Relaxed structures: Pm-3n W(110) on I4/mmm HfH2(101)

3 cells of W(110) on 11 of HfH2(101), with [1-11] along [31-3]; the film is strained by +0.6% and −3.3% in the plane and +1.3% along its normal. The learned potential PET-MAD placed the film on the substrate, for up to three pairs of terminations. DFT then relaxed up to 6 Å on each side of the interface, with the rest of the substrate held and the rest of the film rigid, and the same atoms of each slab alone.

The interface (H88Hf44W96), relaxed in r2SCAN+rVV10:
228
Lattice="-7.9362 2.9256 0 -4.0588 -11.7026 0 0 0 38.4" pbc="T T F"
H -6.324 -10.287 7.068
H -11.005 -7.361 7.068
H -7.751 -7.361 7.068
H -4.496 -7.361 7.068
H -9.177 -4.435 7.068
H -5.922 -4.435 7.068
H -2.667 -4.435 7.068
H -7.349 -1.51 7.068
H -4.094 -1.51 7.068
H -0.839 -1.51 7.068
H -5.52 1.416 7.068
Hf -7.924 -9.292 7.879
Hf -4.669 -9.292 7.879
Hf -9.351 -6.366 7.879
Hf -6.096 -6.366 7.879
Hf -2.841 -6.366 7.879
Hf -7.522 -3.441 7.879
Hf -4.267 -3.441 7.879
Hf -8.949 -0.515 7.879
Hf -5.694 -0.515 7.879
Hf -2.439 -0.515 7.879
Hf -7.12 2.41 7.879
H -4.889 -11.191 8.565
H -9.57 -8.266 8.565
H -6.315 -8.266 8.565
H -3.06 -8.266 8.565
H -7.742 -5.34 8.565
H -4.487 -5.34 8.565
H -9.168 -2.415 8.565
H -5.913 -2.415 8.565
H -2.658 -2.415 8.565
H -7.34 0.511 8.565
H -4.085 0.511 8.565
H -8.155 -9.146 9.896
H -4.9 -9.146 9.896
H -9.582 -6.221 9.896
H -6.327 -6.221 9.896
H -3.072 -6.221 9.896
H -7.753 -3.295 9.896
H -4.498 -3.295 9.896
H -1.244 -3.295 9.896
H -5.925 -0.369 9.896
H -2.67 -0.369 9.896
H -7.351 2.556 9.896
Hf -5.103 -11.054 10.632
Hf -9.784 -8.128 10.632
Hf -6.529 -8.128 10.632
Hf -3.275 -8.129 10.632
Hf -7.956 -5.203 10.632
Hf -4.701 -5.203 10.632
Hf -9.382 -2.277 10.632
Hf -6.128 -2.277 10.632
Hf -2.873 -2.277 10.632
Hf -7.554 0.648 10.632
Hf -4.299 0.648 10.632
H -6.726 -10.038 11.301
H -11.407 -7.113 11.301
H -8.152 -7.113 11.301
H -4.897 -7.113 11.301
H -9.579 -4.187 11.301
H -6.324 -4.187 11.301
H -3.069 -4.187 11.301
H -7.75 -1.261 11.301
H -4.495 -1.261 11.301
H -1.241 -1.261 11.301
H -5.922 1.664 11.301
H -3.023 -2.148 12.64
H -7.708 0.752 12.646
H -5.232 -10.927 12.672
H -9.956 -8.015 12.656
H -6.701 -8.027 12.662
H -3.431 -8.008 12.673
H -8.153 -5.079 12.66
H -4.923 -5.089 12.652
H -9.573 -2.155 12.67
H -6.273 -2.13 12.669
H -4.431 0.764 12.666
Hf -8.348 -6.986 13.314
Hf -5.086 -7.011 13.33
Hf -6.558 -4.028 13.338
Hf -3.308 -4.046 13.303
Hf -6.076 1.774 13.312
Hf -6.851 -9.952 13.384
Hf -3.629 -9.909 13.364
Hf -9.753 -4.058 13.397
Hf -7.923 -1.159 13.356
Hf -4.597 -1.139 13.425
Hf -1.404 -1.117 13.355
H -1.614 -3.074 13.902
H -8.467 -8.926 13.964
H -6.691 -5.991 13.95
H -3.448 -5.982 13.987
H -4.911 -3.056 14.038
H -6.246 -0.135 13.976
H -2.971 -0.123 14.01
H -7.657 2.805 14.01
H -5.212 -8.925 14.114
H -9.922 -5.987 14.106
H -8.149 -3.038 14.143
H -8.397 -6.988 15.299
H -5.19 -6.988 15.317
H -3.52 -3.996 15.288
H -6.046 1.835 15.27
H -6.767 -10.043 15.449
H -3.557 -9.877 15.421
H -6.682 -3.92 15.396
H -8.164 -1.061 15.36
H -1.566 -0.883 15.395
H -9.817 -3.969 15.471
H -4.752 -0.941 15.534
Hf -1.926 -2.843 15.874
Hf -8.344 -8.974 16
Hf -6.84 -5.88 15.974
Hf -3.607 -5.949 16.012
Hf -6.509 -0.021 16.002
Hf -5.079 -2.853 16.081
Hf -7.639 2.811 16.099
Hf -9.945 -5.89 16.249
Hf -5.173 -8.99 16.278
Hf -8.238 -2.948 16.333
H -5.179 -4.834 16.424
H -1.976 -4.819 16.441
H -6.739 -7.816 16.527
H -8.191 0.919 16.502
H -9.919 -7.86 16.614
H -4.871 0.895 16.799
H -5.26 -10.835 16.856
H -3.564 -7.757 16.978
H -8.263 -4.854 16.979
H -3.498 -2.004 16.968
H -6.685 -1.797 17.007
Hf -2.982 -0.037 17.007
W -8.987 -7.609 18.237
W -2.076 -4.459 18.24
W -6.176 -7.309 18.257
W -4.947 -4.761 18.254
W -0.762 -1.876 18.318
W -5.959 1.491 18.311
W -3.398 -6.928 18.841
W -7.277 -1.087 18.821
W -11.647 -8.079 18.899
W -7.642 -5.176 18.879
W -3.519 -2.393 18.853
W -7.383 -9.717 18.955
W -5.034 -8.89 19.944
W -9.974 -6.074 19.934
W -5.954 -3.175 19.942
W -8.968 -3.098 19.92
W -4.894 -0.21 19.895
W -1.959 -0.243 19.944
W -9.5 -8.968 20.809
W -7.509 -7.485 20.839
W -5.493 -6.038 20.798
W -3.475 -4.597 20.803
W -1.463 -3.145 20.794
W -7.406 1.238 20.827
W -7.005 -10.422 21.682
W -4.022 -10.443 21.667
W -3.026 -7.481 21.667
W -7.969 -4.599 21.677
W -3.942 -1.698 21.665
W -6.955 -1.644 21.659
W -5.498 -8.237 22.616
W -9.485 -6.775 22.619
W -5.479 -3.859 22.607
W -9.429 -2.394 22.611
W -1.474 -0.933 22.602
W -5.42 0.52 22.588
W -10.978 -8.983 23.503
W -7.987 -8.966 23.502
W -6.979 -6.057 23.503
W -3.989 -6.041 23.502
W -2.981 -3.131 23.503
W -7.927 -0.189 23.502
W -5.514 -10.436 24.419
W -3.517 -8.975 24.398
W -9.452 -4.585 24.419
W -7.455 -3.123 24.398
W -5.454 -1.659 24.419
W -3.456 -0.198 24.398
W -8.976 -7.519 25.315
W -5.988 -7.504 25.314
W -4.977 -4.594 25.315
W -1.989 -4.578 25.314
W -0.979 -1.668 25.315
W -5.927 1.273 25.314
W -7.5 -9.705 26.212
W -11.466 -8.242 26.212
W -3.501 -6.779 26.212
W -7.468 -5.316 26.212
W -3.47 -2.391 26.212
W -7.439 -0.928 26.212
W -5.015 -8.978 27.117
W -9.952 -6.046 27.116
W -8.952 -3.126 27.117
W -5.954 -3.121 27.116
W -4.954 -0.201 27.117
W -1.955 -0.195 27.116
W -9.483 -8.974 28.001
W -7.484 -7.511 28.012
W -5.485 -6.048 28.001
W -3.485 -4.586 28.012
W -1.486 -3.123 28.001
W -7.423 1.266 28.012
W -3.996 -10.469 28.889
W -7.029 -10.405 28.887
W -3.03 -7.479 28.887
W -7.933 -4.618 28.889
W -3.935 -1.692 28.889
W -6.968 -1.628 28.887
W -5.512 -8.203 29.876
W -9.447 -6.817 29.879
W -5.449 -3.891 29.879
W -9.45 -2.352 29.876
W -1.45 -0.966 29.879
W -5.451 0.574 29.876
W -10.956 -9.042 30.697
W -7.999 -8.911 30.696
W -6.958 -6.117 30.697
W -4.001 -5.985 30.696
W -2.96 -3.191 30.697
W -7.939 -0.134 30.696
W -5.506 -10.433 31.366
W -3.508 -8.971 31.399
W -9.444 -4.582 31.366
W -7.446 -3.119 31.399
W -5.446 -1.656 31.366
W -3.448 -0.194 31.399

The strained slab of Pm-3n W(110) alone (W96), relaxed in r2SCAN+rVV10:
96
Lattice="-7.9362 2.9256 0 -4.0588 -11.7026 0 0 0 26.88" pbc="T T F"
W -8.694 -7.836 6.909
W -6.104 -7.268 6.91
W -4.695 -4.911 6.909
W -2.105 -4.342 6.91
W -0.697 -1.985 6.909
W -6.043 1.509 6.91
W -7.334 -9.873 7.504
W -11.463 -8.158 7.505
W -3.335 -6.947 7.504
W -7.464 -5.232 7.505
W -3.466 -2.306 7.505
W -7.273 -1.096 7.504
W -4.952 -8.993 8.471
W -9.845 -6.112 8.471
W -5.847 -3.187 8.471
W -8.89 -3.142 8.471
W -1.849 -0.261 8.471
W -4.892 -0.216 8.471
W -9.399 -9.015 9.401
W -7.399 -7.553 9.414
W -5.4 -6.09 9.401
W -3.401 -4.627 9.414
W -1.402 -3.164 9.401
W -7.339 1.224 9.414
W -6.93 -10.468 10.245
W -3.93 -10.489 10.246
W -2.932 -7.543 10.245
W -7.868 -4.638 10.246
W -6.87 -1.691 10.245
W -3.87 -1.712 10.246
W -5.409 -8.286 11.177
W -9.39 -6.819 11.177
W -5.391 -3.894 11.177
W -9.347 -2.435 11.177
W -1.393 -0.968 11.177
W -5.348 0.491 11.177
W -10.894 -9.024 12.075
W -7.903 -9.008 12.074
W -6.895 -6.098 12.075
W -3.905 -6.082 12.074
W -2.897 -3.173 12.075
W -7.843 -0.231 12.074
W -5.431 -10.477 12.992
W -3.433 -9.016 12.971
W -9.368 -4.626 12.992
W -7.371 -3.165 12.971
W -5.37 -1.701 12.992
W -3.372 -0.239 12.971
W -8.892 -7.561 13.887
W -5.904 -7.545 13.887
W -4.893 -4.635 13.887
W -1.905 -4.619 13.887
W -0.895 -1.709 13.887
W -5.843 1.232 13.887
W -7.416 -9.746 14.785
W -11.382 -8.283 14.784
W -3.417 -6.821 14.785
W -7.384 -5.358 14.784
W -3.386 -2.432 14.784
W -7.355 -0.969 14.785
W -4.931 -9.019 15.689
W -9.868 -6.088 15.688
W -8.868 -3.168 15.689
W -5.87 -3.162 15.688
W -4.87 -0.242 15.689
W -1.871 -0.237 15.688
W -9.399 -9.016 16.574
W -7.4 -7.553 16.584
W -5.401 -6.09 16.574
W -3.401 -4.627 16.584
W -1.402 -3.164 16.574
W -7.339 1.224 16.584
W -3.912 -10.51 17.461
W -6.944 -10.447 17.46
W -2.946 -7.521 17.46
W -7.849 -4.659 17.461
W -6.884 -1.67 17.46
W -3.851 -1.733 17.461
W -5.428 -8.245 18.448
W -9.366 -2.393 18.448
W -5.367 0.532 18.448
W -9.363 -6.858 18.451
W -5.365 -3.933 18.451
W -1.367 -1.007 18.451
W -10.872 -9.084 19.27
W -7.915 -8.952 19.268
W -6.874 -6.158 19.27
W -3.917 -6.027 19.268
W -2.876 -3.232 19.27
W -7.855 -0.175 19.268
W -5.423 -10.474 19.939
W -9.36 -4.623 19.939
W -5.362 -1.698 19.939
W -3.424 -9.012 19.971
W -7.362 -3.161 19.971
W -3.364 -0.235 19.971

The interface (H88Hf44W96), relaxed in r2SCAN+rVV10:
228
Lattice="-7.9362 2.9256 0 -4.0588 -11.7026 0 0 0 38.4" pbc="T T F"
H -6.324 -10.287 6.739
H -11.005 -7.361 6.739
H -7.751 -7.361 6.739
H -4.496 -7.361 6.739
H -9.177 -4.435 6.739
H -5.922 -4.435 6.739
H -2.667 -4.435 6.739
H -7.349 -1.51 6.739
H -4.094 -1.51 6.739
H -0.839 -1.51 6.739
H -5.52 1.416 6.739
Hf -7.924 -9.292 7.55
Hf -4.669 -9.292 7.55
Hf -9.351 -6.366 7.55
Hf -6.096 -6.366 7.55
Hf -2.841 -6.366 7.55
Hf -7.522 -3.441 7.55
Hf -4.267 -3.441 7.55
Hf -8.949 -0.515 7.55
Hf -5.694 -0.515 7.55
Hf -2.439 -0.515 7.55
Hf -7.12 2.41 7.55
H -4.889 -11.191 8.236
H -9.57 -8.266 8.236
H -6.315 -8.266 8.236
H -3.06 -8.266 8.236
H -7.742 -5.34 8.236
H -4.487 -5.34 8.236
H -9.168 -2.415 8.236
H -5.913 -2.415 8.236
H -2.658 -2.415 8.236
H -7.34 0.511 8.236
H -4.085 0.511 8.236
H -8.155 -9.146 9.566
H -4.9 -9.146 9.566
H -9.582 -6.221 9.566
H -6.327 -6.221 9.566
H -3.072 -6.221 9.566
H -7.753 -3.295 9.566
H -4.498 -3.295 9.566
H -1.244 -3.295 9.566
H -5.925 -0.369 9.566
H -2.67 -0.369 9.566
H -7.351 2.556 9.566
Hf -5.103 -11.054 10.303
Hf -9.784 -8.128 10.303
Hf -6.529 -8.128 10.303
Hf -3.275 -8.129 10.303
Hf -7.956 -5.203 10.303
Hf -4.701 -5.203 10.303
Hf -9.382 -2.277 10.303
Hf -6.128 -2.277 10.303
Hf -2.873 -2.277 10.303
Hf -7.554 0.648 10.303
Hf -4.299 0.648 10.303
H -6.726 -10.038 10.972
H -11.407 -7.113 10.972
H -8.152 -7.113 10.972
H -4.897 -7.113 10.972
H -9.579 -4.187 10.972
H -6.324 -4.187 10.972
H -3.069 -4.187 10.972
H -7.75 -1.261 10.972
H -4.495 -1.261 10.972
H -1.241 -1.261 10.972
H -5.922 1.664 10.972
H -5.221 -10.912 12.336
H -9.957 -7.987 12.322
H -6.67 -7.991 12.331
H -8.111 -5.078 12.343
H -4.862 -5.105 12.335
H -9.537 -2.186 12.325
H -6.266 -2.166 12.321
H -3.041 -2.153 12.316
H -7.737 0.747 12.325
H -4.45 0.803 12.32
H -3.424 -8.025 12.358
Hf -6.831 -9.916 13.04
Hf -8.335 -6.95 13.008
Hf -6.509 -4.066 13.026
Hf -3.224 -4.071 12.981
Hf -7.899 -1.188 13.035
Hf -1.433 -1.097 13.009
Hf -6.133 1.798 12.984
Hf -3.618 -9.913 13.112
Hf -5.048 -7.006 13.052
Hf -9.722 -4.093 13.083
Hf -4.645 -1.095 13.05
H -8.47 -8.901 13.492
H -4.843 -3.07 13.62
H -1.578 -3.065 13.587
H -6.646 -5.991 13.743
H -3.388 -5.996 13.694
H -8.089 -3.089 13.685
H -6.286 -0.112 13.657
H -2.995 -0.103 13.673
H -5.213 -8.893 13.801
H -9.901 -5.984 13.804
H -7.732 2.797 13.751
H -6.908 -9.781 14.994
H -8.374 -6.938 14.976
H -3.361 -4.059 14.956
H -7.994 -1.006 14.986
H -1.588 -1.021 14.988
H -6.343 1.845 14.973
H -5.002 -6.94 15.082
H -9.674 -4.171 15.085
H -6.665 -3.975 15.082
H -4.703 -0.95 15.102
H -3.688 -9.753 15.253
Hf -8.702 -8.947 15.459
Hf -1.789 -2.993 15.586
Hf -5.035 -2.874 15.614
Hf -6.371 -0.031 15.719
Hf -3.258 -5.995 15.762
Hf -6.645 -5.912 15.848
Hf -11.984 -8.758 15.866
Hf -5.32 -8.792 15.976
H -4.952 -4.874 16.005
H -8.057 0.947 15.957
H -7.074 -7.919 16.064
Hf -9.79 -6.001 16.126
H -3.361 -2.064 16.11
H -10.192 -7.967 16.248
H -8.211 -4.966 16.242
H -9.544 -1.934 16.523
H -6.593 -1.927 16.579
H -4.861 1.044 16.59
H -5.803 -10.682 16.663
H -3.48 -7.871 16.717
Hf -8.076 -3.31 17.235
Hf -3.541 -0.533 17.297
W -7.819 -7.895 17.749
W -4.375 -4.578 17.718
W -8.151 0.836 17.749
W -5.537 1.757 18.273
W -2.663 -7.245 18.393
W -1.824 -4.152 18.368
W -6.23 -1.352 18.385
W -6.176 -10.065 18.474
W -5.554 -6.923 18.466
W -8.092 -5.608 19.303
W -4.039 -11.495 19.421
W -10.021 -7.107 19.373
W -6.133 -4.142 19.506
W -4.023 -2.641 19.525
W -1.965 -1.28 19.527
W -4.498 0.276 20.122
W -4.571 -8.579 20.156
W -3.578 -5.647 20.212
W -8.554 -2.667 20.155
W -7.436 0.119 20.211
W -7.522 -8.605 20.264
W -10.043 -9.315 21.123
W -6.069 -6.375 21.144
W -10.036 -4.886 21.105
W -6.065 -10.763 21.179
W -2.051 -3.471 21.189
W -6.03 -1.958 21.174
W -3.594 -10.019 22.03
W -8.545 -7.103 22.022
W -7.579 -4.154 22.024
W -0.518 -1.277 22.041
W -3.546 -1.211 22.041
W -4.551 -4.186 22.052
W -8.07 -10.029 22.927
W -6.072 -8.559 22.94
W -4.073 -7.111 22.921
W -2.074 -5.651 22.928
W -8.007 -1.259 22.938
W -6.008 0.216 22.936
W -10.546 -8.557 23.841
W -9.536 -5.647 23.841
W -6.548 -5.632 23.841
W -5.538 -2.722 23.841
W -2.55 -2.706 23.841
W -1.539 0.204 23.841
W -4.091 -9.296 24.738
W -8.06 -7.833 24.739
W -4.062 -4.907 24.739
W -8.028 -3.444 24.738
W -4.03 -0.519 24.738
W -8 0.944 24.739
W -6.579 -10.02 25.635
W -5.571 -7.111 25.636
W -2.58 -7.094 25.635
W -1.573 -4.185 25.636
W -6.518 -1.243 25.635
W -5.51 1.666 25.636
W -10.039 -7.107 26.544
W -6.04 -4.182 26.544
W -2.042 -1.256 26.544
W -4.105 -11.497 26.563
W -8.043 -5.646 26.563
W -4.044 -2.72 26.563
W -4.572 -8.582 27.421
W -7.584 -8.546 27.436
W -3.585 -5.62 27.436
W -8.51 -2.731 27.421
W -7.523 0.231 27.436
W -4.512 0.195 27.421
W -6.082 -10.781 28.316
W -10.044 -9.298 28.281
W -6.046 -6.373 28.281
W -10.02 -4.929 28.316
W -2.047 -3.447 28.281
W -6.022 -2.004 28.316
W -3.58 -10.057 29.268
W -7.518 -4.206 29.268
W -3.52 -1.28 29.268
W -8.537 -7.097 29.391
W -4.539 -4.172 29.391
W -0.54 -1.246 29.391
W -8.062 -10.032 29.986
W -6.049 -8.584 30.004
W -4.063 -7.106 29.986
W -2.05 -5.658 30.004
W -8.001 -1.255 29.986
W -5.988 0.193 30.004
W -10.464 -8.719 30.856
W -6.466 -5.793 30.856
W -2.467 -2.868 30.856
W -9.712 -5.453 31.033
W -5.714 -2.527 31.033
W -1.716 0.398 31.033
W -4.04 -9.482 31.72
W -7.978 -3.631 31.72
W -3.98 -0.705 31.72

The strained slab of Pm-3n W(110) alone (W96), relaxed in r2SCAN+rVV10:
96
Lattice="-7.9362 2.9256 0 -4.0588 -11.7026 0 0 0 28" pbc="T T F"
W -7.98 -7.91 6.99
W -3.981 -4.983 6.991
W -7.921 0.869 6.99
W -5.678 -6.834 7.72
W -1.68 -3.908 7.721
W -5.618 1.942 7.72
W -6.511 -10.143 7.884
W -2.513 -7.219 7.885
W -6.45 -1.365 7.885
W -4.075 -11.449 8.727
W -10.007 -7.045 8.706
W -8.012 -5.598 8.727
W -6.009 -4.12 8.707
W -4.014 -2.672 8.727
W -2.011 -1.194 8.706
W -4.531 -8.54 9.303
W -8.468 -2.689 9.304
W -4.47 0.237 9.304
W -7.509 -8.533 9.455
W -3.511 -5.607 9.454
W -7.449 0.244 9.455
W -6.061 -10.705 10.449
W -10.011 -9.253 10.411
W -6.013 -6.328 10.411
W -9.999 -4.854 10.448
W -2.015 -3.402 10.411
W -6.001 -1.928 10.449
W -3.589 -9.952 11.283
W -8.505 -7.057 11.308
W -7.527 -4.101 11.283
W -4.506 -4.131 11.308
W -3.529 -1.175 11.283
W -0.508 -1.206 11.308
W -8.044 -9.976 12.195
W -6.035 -8.513 12.206
W -4.045 -7.05 12.195
W -2.036 -5.587 12.206
W -7.983 -1.199 12.195
W -5.974 0.264 12.206
W -10.516 -8.498 13.103
W -9.505 -5.588 13.103
W -6.518 -5.573 13.103
W -5.507 -2.663 13.103
W -2.519 -2.647 13.103
W -1.509 0.263 13.103
W -4.06 -9.236 14
W -8.03 -7.774 14.001
W -4.031 -4.848 14.001
W -7.998 -3.385 14
W -3.999 -0.46 14
W -7.969 1.003 14.001
W -6.548 -9.961 14.897
W -5.54 -7.052 14.898
W -2.55 -7.035 14.897
W -1.542 -4.126 14.898
W -6.488 -1.184 14.897
W -5.48 1.725 14.898
W -4.074 -11.438 15.825
W -10.008 -7.048 15.806
W -8.012 -5.587 15.825
W -6.01 -4.123 15.806
W -4.014 -2.661 15.825
W -2.011 -1.197 15.806
W -7.553 -8.487 16.698
W -4.542 -8.523 16.683
W -3.555 -5.561 16.698
W -8.48 -2.672 16.683
W -7.493 0.29 16.698
W -4.481 0.254 16.683
W -10.013 -9.239 17.543
W -6.015 -6.314 17.543
W -2.017 -3.388 17.543
W -6.052 -10.722 17.578
W -9.989 -4.87 17.578
W -5.991 -1.945 17.578
W -3.55 -9.998 18.53
W -7.488 -4.146 18.53
W -3.489 -1.221 18.53
W -8.506 -7.038 18.653
W -4.508 -4.113 18.653
W -0.51 -1.187 18.653
W -8.031 -9.973 19.248
W -4.032 -7.047 19.248
W -7.97 -1.196 19.248
W -6.018 -8.525 19.266
W -2.02 -5.599 19.266
W -5.958 0.252 19.266
W -10.433 -8.66 20.118
W -6.435 -5.734 20.118
W -2.437 -2.809 20.118
W -9.682 -5.394 20.295
W -5.683 -2.468 20.295
W -1.685 0.457 20.295
W -4.009 -9.423 20.982
W -7.947 -3.572 20.982
W -3.949 -0.646 20.982
